Relaxed structures: NaGeP

In NaGeP, every P atom was replaced by N or As. Each began in the structure of NaGeP, and the atoms and the lattice relaxed within its symmetry.

NaGeP (P63mc), relaxed in revTPSS (VASP):
{"group": "P6_3mc", "cell": {"a": 3.636, "c": 11.378}, "sites": [["Ge", "2a", 0, 0, 0.2091], ["Na", "2b", "1/3", "2/3", 0.0014], ["P", "2b", "1/3", "2/3", 0.3138]]}

NaGeN (P63mc), relaxed in r2SCAN (VASP):
{"group": "P6_3mc", "cell": {"a": 3.072, "c": 10.346}, "sites": [["Ge", "2a", 0, 0, 0.2274], ["N", "2b", "1/3", "2/3", 0.3166], ["Na", "2b", "1/3", "2/3", 0.9802]]}

NaGeN (P63mc), relaxed in PBEsol (VASP):
{"group": "P6_3mc", "cell": {"a": 3.064, "c": 10.41}, "sites": [["Ge", "2a", 0, 0, 0.2272], ["N", "2b", "1/3", "2/3", 0.3163], ["Na", "2b", "1/3", "2/3", 0.9807]]}

NaGeN (P63mc), relaxed in revTPSS (VASP):
{"group": "P6_3mc", "cell": {"a": 3.088, "c": 10.448}, "sites": [["Ge", "2a", 0, 0, 0.2266], ["N", "2b", "1/3", "2/3", 0.3179], ["Na", "2b", "1/3", "2/3", 0.9798]]}

NaGeN (P63mc), relaxed in HSE06 (VASP):
{"group": "P6_3mc", "cell": {"a": 3.059, "c": 10.439}, "sites": [["Ge", "2a", 0, 0, 0.2282], ["N", "2b", "1/3", "2/3", 0.315], ["Na", "2b", "1/3", "2/3", 0.981]]}

NaGeAs (P63mc), relaxed in PBEsol (VASP):
{"group": "P6_3mc", "cell": {"a": 3.762, "c": 11.416}, "sites": [["As", "2b", "1/3", "2/3", 0.3141], ["Ge", "2a", 0, 0, 0.2048], ["Na", "2b", "1/3", "2/3", 0.0053]]}

NaGeAs (P63mc), relaxed in revTPSS (VASP):
{"group": "P6_3mc", "cell": {"a": 3.769, "c": 11.498}, "sites": [["As", "2b", "1/3", "2/3", 0.3145], ["Ge", "2a", 0, 0, 0.205], ["Na", "2b", "1/3", "2/3", 0.0047]]}

NaGeAs (P63mc), relaxed in HSE06 (VASP):
{"group": "P6_3mc", "cell": {"a": 3.768, "c": 11.515}, "sites": [["As", "2b", "1/3", "2/3", 0.3131], ["Ge", "2a", 0, 0, 0.2062], ["Na", "2b", "1/3", "2/3", 0.0049]]}

NaGeAs (P63mc), held on the lattice of NaGeP, relaxed in r2SCAN (VASP):
{"group": "P6_3mc", "cell": {"a": 3.642, "c": 11.224}, "sites": [["As", "2b", "1/3", "2/3", 0.3153], ["Ge", "2a", 0, 0, 0.2033], ["Na", "2b", "1/3", "2/3", 0.0056]]}

NaGeAs (P63mc), held on the lattice of NaGeP, relaxed in PBEsol (VASP):
{"group": "P6_3mc", "cell": {"a": 3.618, "c": 11.321}, "sites": [["As", "2b", "1/3", "2/3", 0.3155], ["Ge", "2a", 0, 0, 0.2028], ["Na", "2b", "1/3", "2/3", 0.0059]]}

NaGeAs (P63mc), held on the lattice of NaGeP, relaxed in revTPSS (VASP):
{"group": "P6_3mc", "cell": {"a": 3.636, "c": 11.376}, "sites": [["As", "2b", "1/3", "2/3", 0.3159], ["Ge", "2a", 0, 0, 0.203], ["Na", "2b", "1/3", "2/3", 0.0053]]}

NaGeAs (P63mc), held on the lattice of NaGeP, relaxed in HSE06 (VASP):
{"group": "P6_3mc", "cell": {"a": 3.629, "c": 11.397}, "sites": [["As", "2b", "1/3", "2/3", 0.3145], ["Ge", "2a", 0, 0, 0.2042], ["Na", "2b", "1/3", "2/3", 0.0054]]}
